Relaxed structures from a DFT study of a regular O atom near the interface of amorphous Al2O3 on amorphous InGa3Zn2O8

They can include metastable forms and reference structures, such as a clean host or a free molecule. Learned potentials proposed many of the starting structures, and made any amorphous part.

A reaction's end (Al52Ga30HIn10O158Zn20, charge +1), relaxed in r2SCAN:
271
Lattice="11 0 0 0 11 0 0 0 25.3497" pbc="T T T"
Ga 8.357 3.874 0.21
O 7.846 9.367 0.22
O 0.311 9.897 0.279
In 2.506 3.862 0.426
Zn 7.459 0.295 0.645
Zn 3.627 0.662 0.675
O 5.594 7.18 0.75
Ga 5.526 5.204 0.941
Ga 9.59 9.097 0.887
Ga 3.445 7.31 0.995
O 8.958 5.458 1.102
O 5.809 3.181 1.214
O 3.671 5.437 1.165
In 10.99 6.177 1.228
O 1.523 7.701 1.197
O 0.386 0.996 1.726
O 3.028 2.276 1.691
O 8.934 2.861 1.67
Zn 10.883 2.865 1.702
O 3.317 10.098 1.747
Zn 1.474 9.643 1.891
O 8.997 10.524 2.122
O 6.306 0.391 2.211
O 9.864 7.795 2.292
O 0.761 4.455 2.351
Zn 8.289 6.463 2.621
Ga 6.074 2.127 2.651
O 5.992 5.477 2.784
O 3.911 7.791 2.8
O 7.226 8 3.031
Ga 10.341 0.328 3.08
Zn 8.596 3.806 3.267
Ga 5.61 7.257 3.291
In 7.299 9.991 3.426
Ga 2.868 1.986 3.466
Ga 3.867 9.871 3.471
O 0.393 9.785 3.594
O 4.679 2.549 3.898
Zn 4.728 4.59 3.892
O 0.906 6.721 3.9
O 7.292 2.506 4.039
Ga 10.642 8.056 3.956
Ga 1.267 4.831 4.086
O 2.849 0.327 4.154
O 10.034 1.772 4.208
O 8.641 5.388 4.258
Zn 2.728 7.177 4.306
O 5.443 9.809 4.402
O 1.797 2.938 4.585
O 3.099 5.26 4.709
O 8.591 10.609 4.965
O 3.011 8.903 5.066
Zn 1.601 10.296 5.142
Ga 8.361 1.443 5.152
O 5.364 7.237 5.186
Ga 5.576 2.557 5.591
O 5.867 4.385 5.606
O 9.908 7.925 5.608
Zn 10.977 2.732 5.671
O 0.524 4.64 5.819
Ga 4.707 8.871 5.98
In 7.575 5.569 6.056
O 6.758 1.3 6.25
Zn 4.652 5.965 6.407
In 2.46 3.86 6.571
Zn 10.713 6.261 6.579
O 9.229 2.271 6.684
In 9.082 9.511 6.724
O 0.476 10.255 6.657
O 4.116 2.494 6.751
O 4.566 10.476 6.988
H 9.494 1.431 7.142
O 7.035 9.174 7.225
O 9.113 5.615 7.367
O 1.321 7.016 7.41
Ga 6.33 10.861 7.386
O 1.046 2.406 7.454
O 6.222 6.117 7.652
Ga 0.823 8.697 7.744
Zn 1.471 0.503 7.795
O 3.613 5.126 7.777
O 4.176 8.071 7.778
O 8.824 0.206 8.167
O 10.091 8.734 8.435
Ga 4.419 1.925 8.465
In 7.921 2.216 8.668
Zn 2.828 6.733 8.74
Ga 3.836 9.815 8.656
O 6.078 1.134 8.774
O 1.978 9.579 8.822
O 3.15 0.722 8.9
Ga 5.367 4.859 8.917
In 6.115 7.859 8.861
O 7.055 4.042 9.036
Ga 0.345 2.748 9.179
Zn 8.722 5.152 9.183
O 9.62 3.228 9.535
O 0.223 0.885 9.705
O 4.46 3.313 9.661
O 5.422 9.691 9.688
O 1.577 3.968 9.813
Ga 9.493 7.894 9.941
Ga 9.566 10.966 9.881
O 4.812 6.319 9.973
O 7.769 7.296 9.963
O 10.037 6.194 10.32
Zn 1.894 0.075 10.377
Zn 6.233 0.202 10.632
O 8.167 1.036 10.618
O 2.021 6.955 10.592
Ga 3.043 3.36 10.828
O 9.794 9.47 10.99
In 0.703 5.394 11.2
O 2.965 9.805 11.287
O 2.426 1.752 11.495
In 9.169 2.622 11.722
Zn 7.847 6.305 11.738
Ga 4.447 6.36 11.79
Ga 2.178 8.294 11.883
O 3.518 4.681 12.044
O 5.28 1.033 12.085
O 0.008 3.537 12.085
O 8.188 4.461 12.14
O 6.089 6.914 12.403
Zn 3.65 0.148 12.53
O 10.278 1.038 12.795
Ga 1.052 1.55 12.777
O 8.514 7.844 12.948
Ga 9.861 9.118 12.864
O 3.489 7.485 12.957
O 0.629 8.346 12.995
O 0.653 5.669 13.295
Ga 6.18 1.872 13.415
O 1.946 0.048 13.482
Ga 6.758 8.246 13.543
O 8.028 2.115 13.628
O 5.983 3.684 13.666
Zn 4.097 4.12 13.769
Al 7.824 4.102 13.836
O 6.591 10.047 13.764
Al 0.177 4.081 13.876
O 1.392 2.786 14.031
Al 0.718 7.085 14.284
O 9.722 10.029 14.452
Ga 9.45 0.942 14.585
O 9.537 4.028 14.587
O 7.506 5.623 14.786
Al 3.762 7.521 14.803
O 4.215 5.718 14.993
O 5.531 1.367 15.123
O 5.78 7.627 15.082
O 3.406 9.324 15.075
Al 2.031 10.484 15.126
O 2.116 6.84 15.27
O 10.354 7.297 15.342
Al 6.499 10.849 15.308
O 3.323 3.443 15.517
Al 5.886 5.803 15.618
Al 8.792 6.506 15.726
Al 1.526 2.521 15.809
O 0.855 4.316 15.828
Al 2.558 5.156 15.847
O 8.088 0.379 15.914
O 10.572 1.916 15.867
O 2.343 0.959 16.035
Al 9.98 9.009 15.97
O 0.72 9.665 16.032
O 8.289 8.228 16.08
Al 4.829 2.709 16.169
Al 9.849 3.572 16.373
O 5.857 4.141 16.473
O 5.778 9.816 16.512
Al 6.623 8.225 16.737
Al 4.112 9.375 16.722
O 9.046 5.195 16.927
O 8.156 2.884 16.952
O 4.114 7.661 17.007
O 6.736 6.386 17.174
Al 7.375 4.437 17.361
Al 8.049 1.223 17.476
O 2.656 5.317 17.594
O 4.397 1.963 17.666
O 2.973 10.211 17.652
O 1.639 2.59 17.753
Al 1.221 9.641 17.762
Al 2.776 1.041 17.908
Al 2.948 6.989 18.143
O 10.271 9.137 18.087
O 10.416 3.488 18.181
O 1.489 7.975 18.231
O 6.624 0.633 18.332
Al 1.294 4.352 18.348
O 9.455 0.835 18.48
Al 0.019 1.822 18.524
O 6.939 8.556 18.462
O 0.996 0.233 18.57
O 0.221 5.746 18.589
Al 9.56 5.075 18.942
Al 7.344 6.854 18.927
Al 10.847 7.453 18.948
O 7.603 4.796 19.082
O 9.091 6.884 19.073
Al 5.227 1.577 19.215
Al 9.549 10.263 19.338
Al 6.474 10.083 19.376
O 3.488 0.957 19.673
O 4.827 9.368 19.66
O 3.556 6.808 19.771
O 6.055 2.93 20.134
O 1.991 4.254 20.066
O 6.061 6.46 20.095
O 0.572 1.916 20.239
O 8.056 10.087 20.227
Al 1.089 0.168 20.467
Al 6.245 4.718 20.521
O 5.811 0.48 20.629
Al 5.005 7.846 20.639
O 2.205 9.756 20.59
O 9.881 4.714 20.668
O 0.276 7.516 20.672
Al 3.881 10.492 20.673
Al 3.04 5.507 20.822
O 10.541 10.338 20.764
Al 1.406 3.042 21.243
O 4.469 4.621 21.405
Al 6.665 1.836 21.48
Al 0.133 5.844 21.525
Al 1.825 8.16 21.523
O 6.34 8.59 21.642
O 1.888 6.257 21.923
O 3.684 8.193 21.886
Al 7.708 9.574 21.891
O 8.348 2.349 21.968
O 7.283 4.885 22.031
Al 8.971 4.215 22.137
O 1.107 0.418 22.271
O 2.784 2.461 22.255
O 0.503 3.982 22.393
O 4.016 10.936 22.488
Al 10.727 10.182 22.581
Al 4.225 3.404 22.67
O 9.198 9.058 22.718
O 9.875 6.032 22.771
O 7.212 0.099 22.865
O 5.715 2.461 22.853
Al 2.582 0.833 23.036
O 0.92 8.839 23.032
Al 6.659 5.765 23.442
Al 8.549 1.366 23.458
O 5.085 6.39 23.475
Al 9.325 7.473 23.544
Al 4.288 7.909 23.485
Al 5.479 10.793 23.517
O 10.048 0.479 23.88
O 9.332 3.76 23.939
Al 0.095 3.982 24.067
O 7.66 7.105 24.057
O 5.447 9.142 24.163
O 4.112 3.471 24.44
O 2.962 8.011 24.645
O 2.186 0.579 24.7
Al 5.776 2.598 24.766
O 6.689 4.568 24.821
Al 1.141 8.387 24.769
O 5.235 0.843 24.925
O 7.611 1.935 24.87
O 0.986 5.171 25.001
O 10.349 7.712 24.981
O 0.567 2.615 25.097
Al 6.636 8.18 25.068
Al 0.47 0.758 25.218

A reaction's end (Al52Ga30HIn10O158Zn20, charge +1), relaxed in r2SCAN:
271
Lattice="11 0 0 0 11 0 0 0 25.3497" pbc="T T T"
Ga 8.352 3.863 0.222
O 7.845 9.366 0.232
O 0.261 9.89 0.274
In 2.512 3.894 0.426
Zn 7.512 0.309 0.702
Zn 3.597 0.67 0.667
O 5.64 7.193 0.796
Ga 9.566 9.075 0.914
Ga 5.544 5.233 0.958
Ga 3.401 7.324 1.009
O 5.785 3.18 1.211
O 8.923 5.418 1.185
O 3.683 5.46 1.163
In 10.953 6.162 1.228
O 1.485 7.709 1.196
O 8.976 2.782 1.614
O 0.361 0.972 1.741
O 2.979 2.281 1.674
Zn 10.919 2.855 1.665
O 3.278 10.112 1.74
Zn 1.434 9.693 1.875
O 6.246 0.336 2.197
O 8.952 10.527 2.158
O 0.769 4.441 2.321
O 9.836 7.768 2.306
Ga 6.021 2.085 2.622
O 5.994 5.49 2.813
Zn 8.277 6.391 2.773
O 3.896 7.816 2.781
Ga 10.287 0.36 3.112
Zn 8.659 3.684 3.239
O 7.249 7.968 3.219
Ga 5.59 7.274 3.311
Ga 2.794 1.994 3.449
Ga 3.818 9.857 3.463
In 7.248 9.997 3.482
O 0.356 9.805 3.577
O 7.271 2.446 3.943
O 4.622 2.538 3.865
Zn 4.739 4.57 3.887
O 0.948 6.681 3.861
Ga 10.717 8.036 3.912
Ga 1.242 4.784 4.075
O 2.839 0.339 4.153
O 10.001 1.77 4.304
O 8.721 5.213 4.31
Zn 2.786 7.106 4.328
O 5.372 9.755 4.436
O 1.716 2.911 4.587
O 3.08 5.166 4.687
O 2.866 8.902 5.04
O 8.578 10.621 5.01
Zn 1.53 10.354 5.107
Ga 8.296 1.492 5.197
O 5.055 7.208 5.152
Ga 5.466 2.466 5.551
O 5.901 4.264 5.63
O 10.049 7.921 5.59
Zn 10.745 2.845 5.826
O 0.516 4.663 5.843
Ga 4.506 8.823 5.989
O 6.612 1.141 6.076
In 7.819 4.97 6.207
Zn 4.807 5.84 6.415
O 8.77 2.794 6.525
In 2.442 3.857 6.534
Zn 10.774 6.297 6.61
In 9.031 9.363 6.637
O 0.51 10.371 6.698
O 4.05 2.428 6.761
O 4.44 10.43 7.004
O 7.081 9.231 7.322
Ga 6.2 10.825 7.301
O 1.356 7.089 7.438
O 0.975 2.4 7.461
O 9.189 5.734 7.482
H 10.008 0.492 7.691
Zn 1.707 0.569 7.699
O 6.311 6.041 7.652
Ga 0.838 8.775 7.733
O 3.637 5.09 7.759
O 4.188 8.052 7.83
O 9.156 0.317 8.131
O 10.086 8.771 8.397
Ga 4.5 1.96 8.479
In 8.043 2.276 8.517
O 6.185 1.153 8.666
Zn 2.86 6.696 8.711
Ga 3.849 9.773 8.744
In 6.157 7.825 8.829
O 1.986 9.648 8.83
O 3.232 0.764 8.949
Ga 5.451 4.865 8.951
O 7.135 4.04 9.096
Ga 0.406 2.757 9.226
Zn 8.783 5.171 9.268
O 9.676 3.241 9.54
O 4.548 3.322 9.691
O 5.48 9.702 9.665
O 0.28 0.945 9.848
O 1.645 3.98 9.822
Ga 9.527 7.909 9.906
Ga 9.676 0.027 10.046
O 4.864 6.319 9.98
O 7.802 7.325 9.977
Zn 1.95 0.1 10.381
O 10.088 6.239 10.375
O 8.197 1.039 10.538
Zn 6.283 0.231 10.572
O 2.088 6.961 10.598
Ga 3.108 3.369 10.836
O 9.85 9.457 11.002
In 0.767 5.412 11.213
O 3.029 9.802 11.26
O 2.491 1.773 11.524
In 9.179 2.659 11.693
Zn 7.872 6.339 11.747
Ga 4.466 6.381 11.789
Ga 2.214 8.309 11.887
O 5.326 1.036 12.045
O 3.544 4.701 12.048
O 0.029 3.552 12.073
O 8.206 4.487 12.132
O 6.108 6.931 12.408
Zn 3.689 0.163 12.516
O 10.285 1.037 12.746
Ga 1.067 1.551 12.754
Ga 9.893 9.099 12.882
O 3.512 7.498 12.968
O 8.528 7.855 12.966
O 0.663 8.348 13.001
O 0.683 5.67 13.305
Ga 6.2 1.875 13.393
O 1.967 0.04 13.454
Ga 6.766 8.261 13.548
O 8.049 2.119 13.594
O 6.005 3.687 13.65
Zn 4.123 4.133 13.769
Al 7.836 4.117 13.825
O 6.594 10.059 13.759
Al 0.188 4.083 13.872
O 1.384 2.773 14.026
Al 0.74 7.088 14.293
O 9.74 10.041 14.449
Ga 9.455 0.949 14.563
O 9.545 4.034 14.577
O 7.515 5.632 14.779
Al 3.777 7.527 14.815
O 4.228 5.723 14.995
O 5.536 1.377 15.101
O 5.79 7.636 15.085
O 3.419 9.331 15.075
Al 2.042 10.486 15.108
O 2.132 6.844 15.281
O 10.364 7.306 15.336
Al 6.5 10.859 15.303
O 3.33 3.446 15.502
Al 5.898 5.811 15.617
Al 8.801 6.514 15.722
Al 1.527 2.519 15.801
O 0.863 4.315 15.818
Al 2.568 5.154 15.844
O 8.089 0.392 15.898
O 10.57 1.917 15.851
O 2.347 0.959 16.022
Al 9.991 9.018 15.976
O 0.734 9.667 16.022
O 8.299 8.237 16.076
Al 4.836 2.713 16.158
Al 9.851 3.574 16.366
O 5.866 4.144 16.464
O 5.786 9.824 16.51
Al 6.634 8.234 16.735
Al 4.119 9.382 16.724
O 8.16 2.888 16.945
O 9.051 5.198 16.919
O 4.117 7.667 17.004
O 6.745 6.392 17.17
Al 7.38 4.44 17.358
Al 8.052 1.226 17.467
O 2.66 5.315 17.592
O 4.402 1.965 17.653
O 1.641 2.589 17.744
O 2.979 10.216 17.652
Al 1.23 9.645 17.753
Al 2.779 1.044 17.902
Al 2.949 6.99 18.138
O 10.27 9.141 18.069
O 10.42 3.487 18.173
O 1.489 7.978 18.222
O 6.627 0.638 18.326
Al 1.296 4.351 18.346
O 9.456 0.833 18.471
Al 0.02 1.82 18.52
O 6.942 8.561 18.46
O 0.998 0.233 18.563
O 0.223 5.746 18.583
Al 9.561 5.077 18.939
Al 7.344 6.856 18.927
Al 10.849 7.454 18.941
O 7.605 4.8 19.078
O 9.093 6.888 19.066
Al 5.228 1.583 19.207
Al 9.543 10.261 19.331
Al 6.472 10.088 19.374
O 3.49 0.965 19.663
O 4.826 9.37 19.659
O 3.549 6.81 19.769
O 6.05 2.937 20.128
O 1.986 4.251 20.065
O 6.055 6.462 20.087
O 0.57 1.913 20.233
O 8.052 10.091 20.226
Al 1.085 0.163 20.463
Al 6.239 4.722 20.523
O 5.805 0.486 20.621
Al 4.998 7.847 20.64
O 2.208 9.758 20.589
O 9.875 4.713 20.662
O 0.278 7.517 20.664
Al 3.883 10.502 20.669
Al 3.032 5.509 20.82
O 10.54 10.328 20.752
Al 1.397 3.039 21.242
O 4.461 4.628 21.406
Al 6.654 1.843 21.479
Al 0.125 5.845 21.52
Al 1.821 8.16 21.525
O 6.335 8.584 21.639
O 1.879 6.253 21.922
O 3.679 8.18 21.892
Al 7.696 9.574 21.89
O 8.336 2.35 21.975
O 7.274 4.89 22.032
Al 8.965 4.224 22.141
O 1.095 0.414 22.264
O 2.773 2.454 22.254
O 0.488 3.978 22.389
O 4.008 10.934 22.484
Al 10.716 10.18 22.574
Al 4.211 3.405 22.667
O 9.188 9.059 22.712
O 5.705 2.47 22.849
O 9.859 6.038 22.755
O 7.192 0.095 22.863
Al 2.569 0.824 23.038
O 0.906 8.834 23.032
Al 8.522 1.353 23.458
Al 6.653 5.763 23.453
O 5.08 6.391 23.509
Al 9.316 7.474 23.538
Al 4.279 7.907 23.496
Al 5.463 10.794 23.53
O 10.029 0.476 23.869
O 9.321 3.777 23.946
Al 0.087 3.965 24.065
O 7.655 7.106 24.055
O 5.44 9.14 24.17
O 4.097 3.484 24.432
O 2.154 0.542 24.694
O 2.946 8.012 24.651
Al 5.755 2.602 24.767
O 6.688 4.568 24.832
Al 1.115 8.38 24.774
O 5.186 0.861 24.911
O 7.586 1.919 24.871
O 0.967 5.163 24.998
O 10.329 7.691 24.984
O 0.56 2.591 25.076
Al 6.638 8.183 25.073
Al 0.44 0.745 25.21

A reaction's end (Al52Ga30HIn10O158Zn20, charge +1), relaxed in HSE06:
271
Lattice="11 0 0 0 11 0 0 0 25.3497" pbc="T T T"
Ga 8.359 3.902 0.198
O 7.832 9.362 0.211
O 0.308 9.898 0.268
In 2.519 3.857 0.39
Zn 7.314 0.26 0.57
Zn 3.619 0.675 0.663
O 5.587 7.173 0.698
Ga 5.526 5.21 0.926
Ga 9.579 9.104 0.888
Ga 3.449 7.3 0.961
O 3.672 5.431 1.113
O 8.95 5.487 1.085
O 5.814 3.18 1.2
In 10.98 6.181 1.21
O 1.522 7.692 1.168
O 0.368 1.007 1.696
O 3.015 2.294 1.685
O 8.943 2.904 1.654
Zn 10.89 2.88 1.67
O 3.311 10.128 1.76
Zn 1.478 9.631 1.869
O 9.006 10.491 2.143
O 6.31 0.4 2.223
O 9.879 7.795 2.289
O 0.717 4.482 2.368
Ga 6.093 2.139 2.645
Zn 8.294 6.486 2.624
O 5.973 5.495 2.762
O 3.917 7.79 2.753
O 7.209 8.018 2.995
Ga 10.345 0.333 3.054
Zn 8.59 3.822 3.261
Ga 5.604 7.273 3.279
In 7.309 9.995 3.418
Ga 2.879 2.008 3.463
Ga 3.874 9.911 3.472
O 0.406 9.797 3.579
O 4.694 2.563 3.887
Zn 4.742 4.604 3.902
O 0.914 6.74 3.917
O 7.309 2.508 4.026
Ga 10.655 8.074 3.951
Ga 1.267 4.85 4.085
O 2.865 0.358 4.165
O 10.043 1.744 4.216
O 8.604 5.402 4.261
Zn 2.748 7.184 4.256
O 5.451 9.797 4.384
O 1.805 2.958 4.58
O 3.102 5.27 4.7
O 3.017 8.915 5.025
O 8.554 10.607 4.988
Ga 8.362 1.442 5.148
Zn 1.605 10.297 5.123
O 5.334 7.239 5.164
Ga 5.563 2.559 5.59
O 5.872 4.38 5.609
O 9.931 7.965 5.607
Zn 10.972 2.742 5.674
O 0.53 4.649 5.813
Ga 4.692 8.87 5.956
In 7.576 5.535 6.072
O 6.744 1.305 6.233
Zn 4.653 5.98 6.418
In 2.459 3.868 6.558
Zn 10.719 6.279 6.569
O 9.215 2.279 6.673
In 9.082 9.521 6.732
O 0.524 10.266 6.672
O 4.112 2.503 6.753
O 4.571 10.466 6.971
H 9.466 1.447 7.147
O 7.057 9.195 7.259
O 9.115 5.626 7.356
O 1.299 7.035 7.447
Ga 6.326 10.869 7.362
O 1.048 2.436 7.466
O 6.223 6.118 7.65
Zn 1.467 0.532 7.808
O 3.603 5.123 7.772
O 4.187 8.065 7.75
Ga 0.825 8.722 7.77
O 8.853 0.237 8.17
O 10.088 8.765 8.448
Ga 4.42 1.928 8.461
Ga 3.842 9.805 8.63
In 7.923 2.21 8.7
Zn 2.812 6.725 8.747
O 6.079 1.128 8.764
O 3.158 0.715 8.883
Ga 5.364 4.861 8.919
In 6.114 7.86 8.854
O 2.003 9.557 8.855
O 7.051 4.035 9.011
Ga 0.348 2.753 9.195
Zn 8.735 5.145 9.169
O 9.621 3.225 9.543
O 0.242 0.887 9.704
O 4.447 3.313 9.654
O 5.404 9.68 9.682
O 1.566 3.968 9.855
Ga 9.476 7.907 9.94
Ga 9.584 10.975 9.883
O 4.815 6.319 9.974
O 7.759 7.3 9.961
O 10.028 6.211 10.325
Zn 1.932 0.076 10.381
Zn 6.219 0.196 10.628
O 8.184 1.043 10.622
O 2.026 6.931 10.627
Ga 3.044 3.362 10.843
O 9.779 9.474 10.998
In 0.676 5.401 11.215
O 2.949 9.796 11.337
O 2.426 1.752 11.512
In 9.173 2.621 11.745
Zn 7.836 6.306 11.75
Ga 4.444 6.359 11.793
Ga 2.178 8.275 11.909
O 5.298 1.013 12.111
O 10.987 3.556 12.099
O 3.56 4.666 12.051
O 8.176 4.451 12.155
O 6.08 6.919 12.413
Zn 3.668 0.117 12.566
O 10.296 1.052 12.816
Ga 1.073 1.536 12.811
Ga 9.857 9.103 12.872
O 3.489 7.469 12.978
O 8.501 7.847 12.956
O 0.62 8.33 13.007
O 0.651 5.662 13.308
Ga 6.195 1.854 13.44
O 1.966 0.053 13.525
O 8.039 2.101 13.637
Ga 6.75 8.24 13.56
O 5.998 3.661 13.702
Zn 4.122 4.126 13.786
O 6.58 10.035 13.796
Al 0.167 4.076 13.881
Al 7.825 4.095 13.852
O 1.387 2.794 14.045
Al 0.715 7.073 14.298
O 9.721 10.025 14.454
Ga 9.454 0.94 14.594
O 9.536 4.026 14.603
O 7.507 5.614 14.806
Al 3.758 7.507 14.828
O 4.218 5.711 15.017
O 5.537 1.357 15.144
O 5.786 7.615 15.102
O 3.409 9.312 15.093
Al 2.04 10.478 15.162
O 2.113 6.822 15.279
O 10.346 7.29 15.348
Al 6.499 10.838 15.335
O 3.328 3.438 15.526
Al 5.889 5.796 15.638
Al 8.786 6.5 15.748
Al 1.52 2.522 15.822
O 8.089 0.377 15.924
O 10.571 1.916 15.875
O 0.855 4.308 15.852
Al 2.56 5.143 15.86
Al 9.981 9.002 15.964
O 0.714 9.658 16.043
O 2.336 0.963 16.053
O 8.295 8.224 16.099
Al 4.831 2.705 16.183
Al 9.852 3.567 16.385
O 5.859 4.135 16.494
O 5.778 9.801 16.534
Al 4.112 9.359 16.74
Al 6.629 8.216 16.752
O 9.049 5.188 16.941
O 8.161 2.88 16.966
O 4.102 7.646 17.009
O 6.747 6.379 17.184
Al 7.381 4.431 17.369
Al 8.052 1.219 17.484
O 2.65 5.309 17.604
O 2.958 10.204 17.641
O 4.398 1.954 17.676
O 1.637 2.584 17.765
Al 1.211 9.632 17.772
Al 2.775 1.035 17.914
Al 2.938 6.979 18.147
O 10.277 9.131 18.101
O 10.422 3.487 18.19
O 1.486 7.969 18.242
O 6.629 0.624 18.34
Al 1.283 4.348 18.346
O 9.463 0.835 18.479
Al 0.024 1.82 18.526
O 6.931 8.538 18.478
O 0.993 0.228 18.577
O 0.219 5.744 18.598
Al 9.561 5.074 18.947
Al 7.345 6.84 18.939
Al 10.843 7.449 18.956
O 7.601 4.793 19.089
O 9.091 6.877 19.078
Al 5.231 1.558 19.218
Al 9.56 10.268 19.336
Al 6.474 10.069 19.392
O 4.814 9.367 19.639
O 3.492 0.94 19.671
O 3.565 6.799 19.767
O 6.057 2.918 20.135
O 1.987 4.256 20.065
O 6.064 6.451 20.108
O 0.577 1.913 20.24
O 8.068 10.092 20.215
Al 1.085 0.166 20.467
Al 6.243 4.706 20.522
O 5.819 0.47 20.632
Al 5.005 7.846 20.622
O 2.192 9.751 20.586
O 9.88 4.712 20.672
O 0.272 7.508 20.677
Al 3.867 10.47 20.666
Al 3.043 5.503 20.818
O 10.54 10.34 20.765
Al 1.407 3.045 21.235
O 4.465 4.604 21.398
Al 6.676 1.827 21.473
Al 0.139 5.836 21.523
Al 1.818 8.156 21.518
O 6.338 8.627 21.597
O 1.895 6.261 21.914
O 3.683 8.211 21.866
Al 7.716 9.585 21.876
O 8.35 2.352 21.963
O 7.28 4.876 22.029
Al 8.968 4.216 22.134
O 2.779 2.454 22.245
O 1.103 0.411 22.267
O 0.514 3.991 22.386
O 4.009 10.939 22.476
Al 10.725 10.181 22.576
Al 4.229 3.379 22.651
O 9.196 9.059 22.707
O 5.713 2.434 22.844
O 9.883 6.029 22.772
O 7.222 0.103 22.853
Al 2.576 0.831 23.023
O 0.913 8.835 23.025
Al 6.654 5.769 23.426
O 5.09 6.41 23.427
Al 8.555 1.379 23.455
Al 9.331 7.475 23.531
Al 4.287 7.923 23.464
Al 5.483 10.802 23.477
O 10.049 0.483 23.867
O 9.334 3.756 23.93
O 7.661 7.109 24.024
Al 0.095 3.982 24.054
O 5.455 9.151 24.129
O 4.118 3.447 24.419
O 2.964 8.024 24.627
O 2.187 0.582 24.686
Al 5.789 2.597 24.753
O 6.684 4.577 24.808
Al 1.134 8.391 24.76
O 5.264 0.821 24.924
O 7.607 1.94 24.856
O 0.982 5.154 25.007
O 10.341 7.722 24.973
Al 6.634 8.176 25.033
O 0.577 2.614 25.071
Al 0.468 0.759 25.2
